Relaxed structures from a DFT study of the aqueous cleavage of the Si-N bond of Si(NH2)2(OH)-NHSiH3 (a cluster model of silicon nitride) by OH⁻ with N(CH3)4⁺; 3 further explicit waters, its parts already together

They can include metastable forms and fragments. Learned potentials proposed many of the starting structures.

The reactants' complex (4 C, 28 H, 4 N, 5 O and 2 Si atoms, singlet), relaxed in B3LYP-D4 in a continuum of water:
43
pbc="F F F"
N 1.489 -3.194 1.098
Si 0.883 -1.561 0.981
N 0.388 -1.004 2.566
O -0.336 -1.504 -0.045
N 2.252 -0.596 0.506
Si 3.001 0.715 1.332
O 0.248 -1.808 -2.557
C -1.302 3.645 -1.292
N -1.005 2.197 -1.047
C -1.974 1.352 -1.819
C -1.138 1.898 0.417
C 0.392 1.887 -1.495
O -2.13 -2.23 3.077
O 2.162 -3.702 -1.645
O -2.869 -1.463 0.47
H 2.325 -3.334 1.666
H 0.808 -3.914 1.343
H 0.058 -0.04 2.636
H 1.034 -1.178 3.337
H 0.638 -0.973 -2.854
H 2.64 -0.798 -0.416
H 2.057 1.824 1.64
H 3.601 0.309 2.634
H 4.083 1.254 0.469
H 0.005 -1.65 -1.582
H -0.59 4.248 -0.716
H -1.194 3.847 -2.364
H -2.328 3.85 -0.965
H -2.988 1.577 -1.468
H -1.733 0.298 -1.643
H -1.875 1.595 -2.884
H -0.932 0.834 0.567
H -0.412 2.512 0.963
H -2.16 2.141 0.729
H 1.084 2.535 -0.945
H 0.462 2.081 -2.572
H 0.603 0.836 -1.274
H -2.542 -1.997 2.216
H -1.218 -1.851 2.979
H 1.969 -3.583 -0.679
H 1.551 -3.067 -2.077
H -1.872 -1.452 0.266
H -3.14 -0.534 0.448

The products' complex (4 C, 28 H, 4 N, 5 O and 2 Si atoms, singlet), relaxed in B3LYP-D4 in a continuum of water:
43
pbc="F F F"
N 1.265 -1.338 2.016
Si 0.982 0.35 1.663
N 1.77 1.171 2.972
O -0.589 0.583 1.482
N 0.682 2.901 -1.144
Si 1.03 4.34 -0.237
O 1.835 0.798 0.305
C -0.799 -2.86 -3.152
N -0.353 -1.857 -2.132
C -1.232 -1.951 -0.921
C -0.447 -0.477 -2.71
C 1.068 -2.137 -1.745
O -0.288 -1.814 4.35
O -2 1.77 -0.337
O -2.225 0.011 3.404
H 2.237 -1.612 2.163
H 0.841 -2.004 1.371
H 1.378 1.064 3.907
H -1.58 0.263 2.653
H -1.435 1.319 0.377
H -0.29 2.57 -1.088
H 0.327 5.566 -0.706
H 0.628 4.089 1.169
H 2.49 4.594 -0.309
H 0.312 -1.692 3.566
H -0.147 -2.779 -4.03
H -1.838 -2.64 -3.426
H -0.725 -3.861 -2.712
H -0.91 -1.198 -0.192
H -2.267 -1.761 -1.228
H -1.136 -2.959 -0.5
H -0.107 0.238 -1.955
H -1.492 -0.282 -2.977
H 0.191 -0.428 -3.6
H 1.691 -2.081 -2.646
H 1.383 -1.384 -1.015
H 1.118 -3.141 -1.307
H 0.989 2.888 -2.118
H 2.024 2.147 2.826
H -2.476 2.472 0.127
H -1.031 -1.203 4.148
H 1.437 1.519 -0.251
H -2.312 0.811 3.942

An intermediate (4 C, 28 H, 4 N, 5 O and 2 Si atoms, singlet), relaxed in B3LYP-D4 in a continuum of water:
43
pbc="F F F"
N -0.609 2.335 -2.388
Si -0.499 1.197 -1.016
N -0.439 -0.544 -1.36
O -2.319 1.032 -0.984
N -0.507 1.786 0.642
Si -1.826 1.846 1.733
O 1.286 1.322 -1.039
C 1.951 -2.652 3.324
N 1.532 -1.491 2.474
C 2.348 -1.47 1.216
C 1.745 -0.215 3.229
C 0.08 -1.625 2.124
O -0.776 -1.142 -4.043
O -3.351 -0.214 -3.189
O 0.049 1.387 -4.886
H -0.212 1.725 -3.969
H -1.516 2.77 -2.551
H -0.59 -0.941 -3.075
H -1.241 -1.079 -1.032
H -2.782 1.88 -1.002
H 0.402 2.023 1.033
H -2.465 0.531 2.02
H -2.922 2.765 1.316
H -1.307 2.359 3.034
H 0.098 3.07 -2.37
H 1.788 -3.576 2.756
H 1.345 -2.652 4.237
H 3.014 -2.538 3.57
H 2.174 -2.406 0.673
H 3.406 -1.378 1.49
H 2.032 -0.613 0.611
H 2.81 -0.13 3.477
H 1.14 -0.246 4.143
H 1.432 0.621 2.594
H -0.501 -1.634 3.053
H -0.204 -0.77 1.501
H -0.061 -2.562 1.573
H -2.993 0.238 -2.38
H 0.41 -1.007 -1.044
H -2.549 -0.593 -3.606
H -0.48 -0.32 -4.494
H -0.555 1.832 -5.498
H 1.664 1.079 -1.895

An intermediate (4 C, 28 H, 4 N, 5 O and 2 Si atoms, singlet), relaxed in B3LYP-D4 in a continuum of water:
43
pbc="F F F"
N 0.035 -1.379 0.068
Si -1.437 -1.127 0.939
N -2.083 -2.399 1.963
O -2.051 0.44 1.121
N -0.227 -0.593 2.549
Si 0.414 1.066 2.565
O 0.152 -4.242 2.167
C 1.349 1.27 -1.902
N 0.093 1.859 -2.472
C 0.44 2.811 -3.576
C -0.651 2.591 -1.395
C -0.773 0.76 -3.012
O 3.446 -0.72 1.077
O 1.971 -2.323 2.514
O -2.488 -1.441 -0.421
H -0.005 -1.776 -0.866
H 0.901 -1.631 0.533
H 0.579 -1.278 2.601
H -2.96 -2.812 1.65
H -2.688 0.665 0.428
H -0.761 -0.738 3.412
H 1.603 1.099 3.455
H 0.826 1.47 1.21
H -0.605 1.984 3.116
H -0.661 -3.696 2.044
H 1.96 2.084 -1.495
H 1.886 0.757 -2.709
H 1.071 0.559 -1.114
H 0.976 2.257 -4.356
H 1.075 3.604 -3.165
H -0.489 3.233 -3.977
H -0.909 1.879 -0.604
H -0.004 3.383 -1.001
H -1.559 3.022 -1.833
H -1.033 0.085 -2.189
H -1.678 1.209 -3.438
H -0.211 0.225 -3.786
H 2.869 -1.344 1.642
H 0.87 -3.552 2.311
H 2.367 -2.381 3.396
H 2.833 -0.317 0.445
H -2.12 -2.279 2.973
H -2.323 -2.282 -0.868
